Relaxed surfaces of Co19Si8B4 (C2)

Miller indices refer to the conventional cell with roughly a = 9.6 Å, b = 8.6 Å, c = 8.5 Å, beta = 116.0°. A slab's termination, or an adsorbate's site, needn't be the most stable one. Unless it was free, the lattice is the bulk crystal's, which may come from another functional.

A (111) slab (12 B, 57 Co and 24 Si atoms, net moment 53.8 μB), relaxed in r2SCAN with the first 47 atoms held:
93
Lattice="6.3876 0 0 2.9409 11.6233 0 0 0 25.6796" pbc="T T F"
Si 4.032 4.653 5.845
Si 5.264 8.2 6.022
Co 2.96 8.695 6.036
Co 6.657 1.111 6.093
B 1.453 2.722 6.097
Co 5.915 5.868 6.182
Co 4.72 10.692 6.302
Co 5.929 3.471 6.367
Co 3.923 0.242 6.586
B 2.148 1.15 6.56
Si 7.731 7.161 6.56
Co 1.847 4.686 6.651
Si 8.813 10.689 6.71
Co 3.34 2.763 6.845
Co 3.607 6.744 6.877
Co 6.885 9.403 6.98
Si 5.234 1.698 7.687
B 5.807 10.841 8.032
Co 1.066 2.45 8.082
Co 4.517 9.149 8.104
Co 4.357 4.944 8.158
Co 6.084 7.242 8.201
Si 6.545 4.585 8.271
Co 0.839 0.022 8.425
Co 8.439 8.403 8.545
Co 3.255 1.181 8.802
Co 1.859 5.964 8.929
Co 7.804 10.945 8.854
Si 2.914 3.479 8.951
B 6.506 9.221 8.989
Si 3.969 6.951 9.162
Co 5.613 1.909 9.891
B 7.174 7.525 10.003
Si 3.305 9.698 9.951
Co 5.39 10.718 10.088
Si 1.487 1.439 10.191
Co 5.925 5.801 10.159
Co 1.081 3.857 10.3
Co 5.237 8.311 10.461
Co 3.383 5.043 10.625
Si 4.17 0.357 10.848
Co 2.693 7.557 10.922
Co 7.552 9.469 10.851
Co 3.245 2.596 11.068
Si 5.273 3.741 11.071
B 7.848 5.803 11.064
Co 9.323 11.619 11.067
Si 4.577 6.547 11.853
B 2.151 4.094 12.13
Co 6.774 7.289 12.119
Co 0.882 2.372 12.243
Co 3.712 9.715 12.23
Co 2.455 0.456 12.326
Si 5.894 9.44 12.405
Co 6.581 4.878 12.537
Co 4.82 1.63 12.684
Co 2.554 6.026 12.892
Co 4.124 4.145 12.984
Si 2.156 8.373 13.031
B 2.835 2.409 13.141
Co 7.565 10.827 13.089
Si 0.37 0.124 13.312
Co 4.922 6.755 14.02
Si 6.1 2.856 14.104
B 3.553 0.722 14.154
Co 1.776 3.927 14.233
Si 7.184 6.286 14.303
Co 5.214 10.625 14.278
Co 6.783 8.7 14.441
Co 1.6 1.502 14.638
Co 2.716 9.89 14.722
Co 3.946 2.669 14.919
Si 3.506 5.197 15.003
Co 5.516 0.752 15.119
Co 5.73 4.797 15.122
Co 2.584 7.436 15.092
B 7.142 10.669 15.164
Si 4.603 8.589 15.271
Co 3.162 0.516 16.165
Co 6.604 7.148 16.347
Si 4.011 11.199 16.256
Co 6.485 2.944 16.391
B 7.782 8.822 16.425
Si 2.314 2.811 16.522
Co 1.78 5.288 16.509
Co 5.972 9.72 16.638
Co 4.176 6.594 16.758
B 2.152 7.283 17.047
Co 3.268 8.97 17.047
Co 8.157 10.873 16.97
Si 4.66 1.805 17.118
Co 4.129 4.093 17.059
Si 6.054 5.158 17.367

A (111) slab (12 B, 57 Co and 24 Si atoms, net moment 54.4 μB), relaxed in r2SCAN with the first 46 atoms held:
93
Lattice="6.3876 0 0 2.9409 11.6233 0 0 0 25.6796" pbc="T T F"
Si 6.054 5.143 5.807
Si 4.659 1.788 6.063
Co 4.128 4.078 6.116
B 2.146 7.276 6.116
Co 3.268 8.961 6.127
Co 8.156 10.869 6.214
Co 4.178 6.582 6.405
Co 5.971 9.713 6.541
Si 2.311 2.798 6.66
Co 1.779 5.277 6.664
B 7.78 8.814 6.749
Co 6.483 2.929 6.792
Co 6.603 7.138 6.826
Si 4.008 11.193 6.927
Co 3.157 0.506 7.021
Si 4.603 8.579 7.906
B 7.139 10.658 8.022
Co 5.511 0.741 8.075
Co 5.731 4.788 8.052
Co 2.588 7.417 8.064
Si 3.507 5.184 8.166
Co 3.947 2.659 8.256
Co 2.713 9.881 8.451
Co 1.597 1.493 8.556
Co 6.785 8.687 8.739
Co 1.775 3.92 8.947
Si 7.185 6.278 8.869
Co 5.209 10.615 8.904
B 3.552 0.708 9.033
Si 6.098 2.849 9.077
Co 4.921 6.744 9.156
Si 0.357 0.121 9.891
B 2.85 2.412 10.042
Si 2.197 8.325 10.109
Co 7.561 10.8 10.097
Co 4.122 4.139 10.188
Co 2.56 6.022 10.283
Co 4.805 1.639 10.498
Co 6.57 4.886 10.639
Si 5.885 9.431 10.782
Co 2.454 0.438 10.86
Co 0.874 2.377 10.945
Co 3.703 9.703 10.938
B 2.147 4.092 11.046
Co 6.783 7.289 11.055
Si 4.583 6.547 11.325
Co 3.238 2.599 12.096
Si 5.275 3.737 12.108
B 7.846 5.797 12.119
Co 9.312 11.602 12.118
Si 4.161 0.351 12.35
Co 2.682 7.557 12.253
Co 7.533 9.484 12.363
Co 3.377 5.043 12.552
Co 5.247 8.319 12.712
Co 1.087 3.861 12.878
Si 1.481 1.427 12.986
Co 5.927 5.806 13.018
Co 5.353 10.737 13.132
B 7.177 7.515 13.182
Si 3.303 9.652 13.22
Co 5.596 1.911 13.306
Si 3.97 6.956 14.011
Si 2.911 3.475 14.226
B 6.499 9.217 14.21
Co 1.86 5.962 14.256
Co 3.249 1.181 14.387
Co 7.829 10.963 14.352
Co 8.43 8.4 14.642
Co 0.8 0.013 14.756
Si 6.544 4.585 14.904
Co 4.354 4.941 15.021
Co 6.079 7.242 14.983
Co 1.06 2.441 15.1
Co 4.516 9.158 15.085
B 5.819 10.835 15.172
Si 5.215 1.729 15.508
Co 6.884 9.404 16.217
Co 3.329 2.773 16.344
Co 3.608 6.745 16.293
Co 1.841 4.695 16.535
Si 8.801 10.688 16.544
Co 3.919 0.253 16.605
Si 7.73 7.163 16.629
B 2.148 1.162 16.669
Co 5.931 3.485 16.813
Co 4.715 10.699 16.893
Co 5.911 5.874 17.001
Co 6.647 1.118 17.088
B 1.443 2.733 17.091
Si 5.261 8.201 17.168
Co 2.96 8.684 17.157
Si 4.029 4.662 17.34

A (111) slab with H added as an adsorbate (12 B, 57 Co, 1 H and 24 Si atoms, net moment 53.9 μB), relaxed in r2SCAN with the first 47 atoms held:
94
Lattice="6.3876 0 0 2.9409 11.6233 0 0 0 25.6796" pbc="T T F"
Si 4.032 4.653 5.845
Si 5.264 8.2 6.022
Co 2.96 8.695 6.036
Co 6.657 1.111 6.093
B 1.453 2.722 6.097
Co 5.915 5.868 6.182
Co 4.72 10.692 6.302
Co 5.929 3.471 6.367
Co 3.923 0.242 6.586
B 2.148 1.15 6.56
Si 7.731 7.161 6.56
Co 1.847 4.686 6.651
Si 8.813 10.689 6.71
Co 3.34 2.763 6.845
Co 3.607 6.744 6.877
Co 6.885 9.403 6.98
Si 5.234 1.698 7.687
B 5.807 10.841 8.032
Co 1.066 2.45 8.082
Co 4.517 9.149 8.104
Co 4.357 4.944 8.158
Co 6.084 7.242 8.201
Si 6.545 4.585 8.271
Co 0.839 0.022 8.425
Co 8.439 8.403 8.545
Co 3.255 1.181 8.802
Co 1.859 5.964 8.929
Co 7.804 10.945 8.854
Si 2.914 3.479 8.951
B 6.506 9.221 8.989
Si 3.969 6.951 9.162
Co 5.613 1.909 9.891
B 7.174 7.525 10.003
Si 3.305 9.698 9.951
Co 5.39 10.718 10.088
Si 1.487 1.439 10.191
Co 5.925 5.801 10.159
Co 1.081 3.857 10.3
Co 5.237 8.311 10.461
Co 3.383 5.043 10.625
Si 4.17 0.357 10.848
Co 2.693 7.557 10.922
Co 7.552 9.469 10.851
Co 3.245 2.596 11.068
Si 5.273 3.741 11.071
B 7.848 5.803 11.064
Co 9.323 11.619 11.067
Si 4.58 6.54 11.845
B 2.15 4.096 12.129
Co 6.776 7.292 12.12
Co 0.88 2.372 12.241
Co 3.708 9.715 12.23
Co 2.453 0.454 12.326
Si 5.892 9.445 12.399
Co 6.58 4.883 12.538
Co 4.82 1.627 12.683
Co 2.555 6.03 12.894
Co 4.124 4.146 12.985
Si 2.165 8.365 13.041
B 2.834 2.409 13.138
Co 7.565 10.823 13.096
Si 0.367 0.122 13.312
Co 4.916 6.771 14.007
Si 6.095 2.871 14.095
B 3.549 0.723 14.151
Co 1.776 3.927 14.228
Si 7.182 6.289 14.31
Co 5.21 10.62 14.277
Co 6.778 8.69 14.443
Co 1.596 1.505 14.628
Co 2.712 9.887 14.736
Co 3.948 2.668 14.916
Si 3.499 5.208 15
Co 5.521 0.76 15.124
Co 5.717 4.808 15.119
Co 2.584 7.43 15.114
B 7.13 10.673 15.164
Si 4.6 8.585 15.287
Co 3.154 0.531 16.161
Si 4.013 11.204 16.251
Co 6.484 2.943 16.384
Co 6.605 7.15 16.377
B 7.789 8.838 16.364
Si 2.315 2.828 16.504
Co 1.774 5.282 16.488
Co 5.971 9.724 16.641
Co 4.212 6.564 16.788
Co 8.143 10.889 16.949
Si 4.655 1.801 17.124
Co 4.14 4.09 17.059
B 2.154 7.296 17.074
Co 3.268 9.015 17.072
Si 6.08 5.131 17.37
H 3.082 7.547 18.019

A (111) slab with H added as an adsorbate (12 B, 57 Co, 1 H and 24 Si atoms, net moment 54 μB), relaxed in r2SCAN with the first 47 atoms held:
94
Lattice="6.3876 0 0 2.9409 11.6233 0 0 0 25.6796" pbc="T T F"
Si 4.032 4.653 5.845
Si 5.264 8.2 6.022
Co 2.96 8.695 6.036
Co 6.657 1.111 6.093
B 1.453 2.722 6.097
Co 5.915 5.868 6.182
Co 4.72 10.692 6.302
Co 5.929 3.471 6.367
Co 3.923 0.242 6.586
B 2.148 1.15 6.56
Si 7.731 7.161 6.56
Co 1.847 4.686 6.651
Si 8.813 10.689 6.71
Co 3.34 2.763 6.845
Co 3.607 6.744 6.877
Co 6.885 9.403 6.98
Si 5.234 1.698 7.687
B 5.807 10.841 8.032
Co 1.066 2.45 8.082
Co 4.517 9.149 8.104
Co 4.357 4.944 8.158
Co 6.084 7.242 8.201
Si 6.545 4.585 8.271
Co 0.839 0.022 8.425
Co 8.439 8.403 8.545
Co 3.255 1.181 8.802
Co 1.859 5.964 8.929
Co 7.804 10.945 8.854
Si 2.914 3.479 8.951
B 6.506 9.221 8.989
Si 3.969 6.951 9.162
Co 5.613 1.909 9.891
B 7.174 7.525 10.003
Si 3.305 9.698 9.951
Co 5.39 10.718 10.088
Si 1.487 1.439 10.191
Co 5.925 5.801 10.159
Co 1.081 3.857 10.3
Co 5.237 8.311 10.461
Co 3.383 5.043 10.625
Si 4.17 0.357 10.848
Co 2.693 7.557 10.922
Co 7.552 9.469 10.851
Co 3.245 2.596 11.068
Si 5.273 3.741 11.071
B 7.848 5.803 11.064
Co 9.323 11.619 11.067
Si 4.578 6.541 11.855
B 2.151 4.094 12.131
Co 6.771 7.289 12.117
Co 0.882 2.37 12.243
Co 3.708 9.714 12.232
Co 2.453 0.458 12.325
Si 5.891 9.446 12.394
Co 6.581 4.878 12.535
Co 4.821 1.626 12.688
Co 2.553 6.034 12.897
Co 4.121 4.145 12.982
Si 2.152 8.371 13.034
B 2.837 2.411 13.141
Co 7.562 10.826 13.087
Si 0.368 0.124 13.318
Co 4.906 6.773 14.029
Si 6.103 2.845 14.109
B 3.555 0.724 14.151
Co 1.776 3.931 14.227
Si 7.17 6.287 14.3
Co 5.217 10.622 14.272
Co 6.762 8.691 14.43
Co 1.606 1.504 14.648
Co 2.699 9.884 14.724
Co 3.947 2.67 14.918
Si 3.507 5.194 15.008
Co 5.515 0.749 15.131
Co 5.729 4.789 15.107
Co 2.575 7.432 15.111
B 7.157 10.651 15.182
Si 4.578 8.603 15.301
Co 3.172 0.507 16.174
Si 3.987 11.233 16.195
Co 6.586 7.16 16.347
B 7.769 8.876 16.305
Co 6.483 2.949 16.394
Si 2.315 2.828 16.521
Co 1.762 5.296 16.5
Co 5.95 9.742 16.644
Co 4.141 6.651 16.773
B 2.092 7.281 17.046
Si 4.651 1.817 17.126
Co 4.123 4.116 17.054
Co 3.203 8.982 17.123
Co 8.152 10.888 17.051
Si 6.049 5.16 17.356
H 2.611 10.076 18.213

A (111) slab with H added as an adsorbate (12 B, 57 Co, 1 H and 24 Si atoms, net moment 54.2 μB), relaxed in r2SCAN with the first 47 atoms held:
94
Lattice="6.3876 0 0 2.9409 11.6233 0 0 0 25.6796" pbc="T T F"
Si 4.032 4.653 5.845
Si 5.264 8.2 6.022
Co 2.96 8.695 6.036
Co 6.657 1.111 6.093
B 1.453 2.722 6.097
Co 5.915 5.868 6.182
Co 4.72 10.692 6.302
Co 5.929 3.471 6.367
Co 3.923 0.242 6.586
B 2.148 1.15 6.56
Si 7.731 7.161 6.56
Co 1.847 4.686 6.651
Si 8.813 10.689 6.71
Co 3.34 2.763 6.845
Co 3.607 6.744 6.877
Co 6.885 9.403 6.98
Si 5.234 1.698 7.687
B 5.807 10.841 8.032
Co 1.066 2.45 8.082
Co 4.517 9.149 8.104
Co 4.357 4.944 8.158
Co 6.084 7.242 8.201
Si 6.545 4.585 8.271
Co 0.839 0.022 8.425
Co 8.439 8.403 8.545
Co 3.255 1.181 8.802
Co 1.859 5.964 8.929
Co 7.804 10.945 8.854
Si 2.914 3.479 8.951
B 6.506 9.221 8.989
Si 3.969 6.951 9.162
Co 5.613 1.909 9.891
B 7.174 7.525 10.003
Si 3.305 9.698 9.951
Co 5.39 10.718 10.088
Si 1.487 1.439 10.191
Co 5.925 5.801 10.159
Co 1.081 3.857 10.3
Co 5.237 8.311 10.461
Co 3.383 5.043 10.625
Si 4.17 0.357 10.848
Co 2.693 7.557 10.922
Co 7.552 9.469 10.851
Co 3.245 2.596 11.068
Si 5.273 3.741 11.071
B 7.848 5.803 11.064
Co 9.323 11.619 11.067
Si 4.574 6.563 11.866
B 2.155 4.084 12.134
Co 6.775 7.283 12.117
Co 0.882 2.367 12.245
Co 3.707 9.721 12.232
Co 2.454 0.457 12.323
Si 5.89 9.436 12.396
Co 6.588 4.866 12.543
Co 4.818 1.625 12.685
Co 2.554 6.006 12.886
Co 4.135 4.136 12.994
Si 2.161 8.36 13.023
B 2.841 2.405 13.143
Co 7.558 10.816 13.086
Si 0.363 0.137 13.307
Co 4.955 6.659 14.026
Si 6.107 2.827 14.118
B 3.556 0.714 14.153
Co 1.783 3.906 14.244
Si 7.202 6.247 14.314
Co 5.218 10.63 14.269
Co 6.784 8.66 14.435
Co 1.607 1.485 14.656
Co 2.695 9.891 14.709
Co 3.948 2.646 14.928
Si 3.52 5.162 15.017
Si 4.552 8.595 15
Co 5.51 0.734 15.128
Co 2.605 7.399 15.071
Co 5.759 4.754 15.161
B 7.121 10.625 15.165
Co 3.165 0.46 16.179
Si 3.978 11.229 16.219
Co 6.501 2.89 16.412
Co 6.651 7.103 16.382
B 7.809 8.807 16.374
Si 2.333 2.789 16.541
Co 1.819 5.262 16.535
Co 5.891 9.607 16.612
Co 4.23 6.579 16.752
Co 8.127 10.795 16.946
B 2.204 7.278 17.02
Co 3.35 8.951 16.967
Si 4.658 1.773 17.13
Co 4.151 4.073 17.068
Si 6.095 5.095 17.394
H 4.864 8.372 17.41

A (111) slab with CH3 added as an adsorbate (12 B, 1 C, 57 Co, 3 H and 24 Si atoms, net moment 53.8 μB), relaxed in r2SCAN with the first 47 atoms held:
97
Lattice="6.3876 0 0 2.9409 11.6233 0 0 0 25.6796" pbc="T T F"
Si 4.032 4.653 5.845
Si 5.264 8.2 6.022
Co 2.96 8.695 6.036
Co 6.657 1.111 6.093
B 1.453 2.722 6.097
Co 5.915 5.868 6.182
Co 4.72 10.692 6.302
Co 5.929 3.471 6.367
Co 3.923 0.242 6.586
B 2.148 1.15 6.56
Si 7.731 7.161 6.56
Co 1.847 4.686 6.651
Si 8.813 10.689 6.71
Co 3.34 2.763 6.845
Co 3.607 6.744 6.877
Co 6.885 9.403 6.98
Si 5.234 1.698 7.687
B 5.807 10.841 8.032
Co 1.066 2.45 8.082
Co 4.517 9.149 8.104
Co 4.357 4.944 8.158
Co 6.084 7.242 8.201
Si 6.545 4.585 8.271
Co 0.839 0.022 8.425
Co 8.439 8.403 8.545
Co 3.255 1.181 8.802
Co 1.859 5.964 8.929
Co 7.804 10.945 8.854
Si 2.914 3.479 8.951
B 6.506 9.221 8.989
Si 3.969 6.951 9.162
Co 5.613 1.909 9.891
B 7.174 7.525 10.003
Si 3.305 9.698 9.951
Co 5.39 10.718 10.088
Si 1.487 1.439 10.191
Co 5.925 5.801 10.159
Co 1.081 3.857 10.3
Co 5.237 8.311 10.461
Co 3.383 5.043 10.625
Si 4.17 0.357 10.848
Co 2.693 7.557 10.922
Co 7.552 9.469 10.851
Co 3.245 2.596 11.068
Si 5.273 3.741 11.071
B 7.848 5.803 11.064
Co 9.323 11.619 11.067
Si 4.581 6.546 11.851
B 2.15 4.096 12.125
Co 6.783 7.295 12.121
Co 0.88 2.367 12.236
Co 3.699 9.706 12.235
Co 2.451 0.451 12.325
Si 5.884 9.447 12.393
Co 6.578 4.885 12.539
Co 4.817 1.629 12.677
Co 2.558 6.031 12.906
Co 4.123 4.143 12.979
B 2.833 2.405 13.135
Si 2.191 8.335 13.077
Co 7.556 10.822 13.091
Si 0.364 0.114 13.308
Co 4.922 6.763 14.015
B 3.544 0.722 14.14
Si 6.092 2.865 14.084
Co 1.773 3.919 14.212
Si 7.187 6.291 14.317
Co 5.2 10.621 14.28
Co 6.772 8.693 14.429
Co 1.589 1.503 14.634
Co 2.703 9.891 14.746
Co 3.945 2.664 14.909
Si 3.492 5.186 14.985
Co 5.51 0.754 15.107
Co 5.727 4.799 15.113
Co 2.548 7.425 15.208
B 7.129 10.65 15.161
Si 4.583 8.589 15.275
Co 3.156 0.519 16.155
B 7.77 8.901 16.292
Si 3.997 11.229 16.256
Co 6.481 2.939 16.37
Co 6.602 7.157 16.363
Si 2.313 2.834 16.507
Co 1.764 5.252 16.479
Co 5.942 9.74 16.634
Co 4.244 6.548 16.664
Co 8.139 10.934 16.949
Co 4.144 4.09 17.038
Si 4.65 1.818 17.12
Co 3.268 9.067 17.056
B 2.049 7.401 17.25
Si 6.069 5.146 17.367
C 2.561 7.741 18.735
H 3.305 8.606 18.831
H 3.096 6.917 19.21
H 8.116 8.047 19.371

A (111) slab with CH3 added as an adsorbate (12 B, 1 C, 57 Co, 3 H and 24 Si atoms, net moment 54.2 μB), relaxed in r2SCAN with the first 46 atoms held:
97
Lattice="6.3876 0 0 2.9409 11.6233 0 0 0 25.6796" pbc="T T F"
Si 6.054 5.143 5.807
Si 4.659 1.788 6.063
Co 4.128 4.078 6.116
B 2.146 7.276 6.116
Co 3.268 8.961 6.127
Co 8.156 10.869 6.214
Co 4.178 6.582 6.405
Co 5.971 9.713 6.541
Si 2.311 2.798 6.66
Co 1.779 5.277 6.664
B 7.78 8.814 6.749
Co 6.483 2.929 6.792
Co 6.603 7.138 6.826
Si 4.008 11.193 6.927
Co 3.157 0.506 7.021
Si 4.603 8.579 7.906
B 7.139 10.658 8.022
Co 5.511 0.741 8.075
Co 5.731 4.788 8.052
Co 2.588 7.417 8.064
Si 3.507 5.184 8.166
Co 3.947 2.659 8.256
Co 2.713 9.881 8.451
Co 1.597 1.493 8.556
Co 6.785 8.687 8.739
Co 1.775 3.92 8.947
Si 7.185 6.278 8.869
Co 5.209 10.615 8.904
B 3.552 0.708 9.033
Si 6.098 2.849 9.077
Co 4.921 6.744 9.156
Si 0.357 0.121 9.891
B 2.85 2.412 10.042
Si 2.197 8.325 10.109
Co 7.561 10.8 10.097
Co 4.122 4.139 10.188
Co 2.56 6.022 10.283
Co 4.805 1.639 10.498
Co 6.57 4.886 10.639
Si 5.885 9.431 10.782
Co 2.454 0.438 10.86
Co 0.874 2.377 10.945
Co 3.703 9.703 10.938
B 2.147 4.092 11.046
Co 6.783 7.289 11.055
Si 4.583 6.547 11.325
Co 3.241 2.595 12.102
Si 5.278 3.73 12.106
B 7.848 5.795 12.115
Co 9.314 11.621 12.116
Si 4.165 0.354 12.339
Co 2.693 7.56 12.253
Co 7.551 9.459 12.331
Co 3.38 5.038 12.546
Co 5.244 8.311 12.708
Co 1.087 3.851 12.885
Si 1.482 1.435 12.996
Co 5.928 5.795 13.016
Co 5.389 10.709 13.096
B 7.179 7.512 13.172
Si 3.3 9.696 13.244
Co 5.597 1.912 13.331
Si 3.974 6.946 14.006
Si 2.915 3.479 14.231
Co 1.862 5.966 14.231
B 6.5 9.207 14.188
Co 7.781 10.934 14.311
Co 3.249 1.178 14.401
Co 8.438 8.395 14.64
Co 0.848 0.021 14.755
Si 6.562 4.585 14.928
Co 4.373 4.933 15.005
Co 6.079 7.229 14.972
Co 4.51 9.133 15.084
Co 1.086 2.454 15.159
B 5.793 10.85 15.163
Si 5.275 1.643 15.53
Co 6.869 9.372 16.202
B 2.193 1.051 16.313
Co 3.376 2.736 16.331
Co 3.607 6.73 16.284
Si 8.838 10.584 16.346
Co 1.893 4.666 16.46
Co 3.967 0.192 16.632
Si 7.731 7.105 16.603
Co 5.935 3.437 16.856
Co 4.742 10.635 16.922
Co 5.895 5.846 16.989
Co 0.347 0.939 17.096
B 1.525 2.64 17.181
Si 5.27 8.154 17.168
Co 2.955 8.648 17.18
Si 4.02 4.633 17.326
C 0.794 2.432 18.631
H 0.381 1.415 18.912
H 6.37 3.145 18.883
H 1.585 2.599 19.365
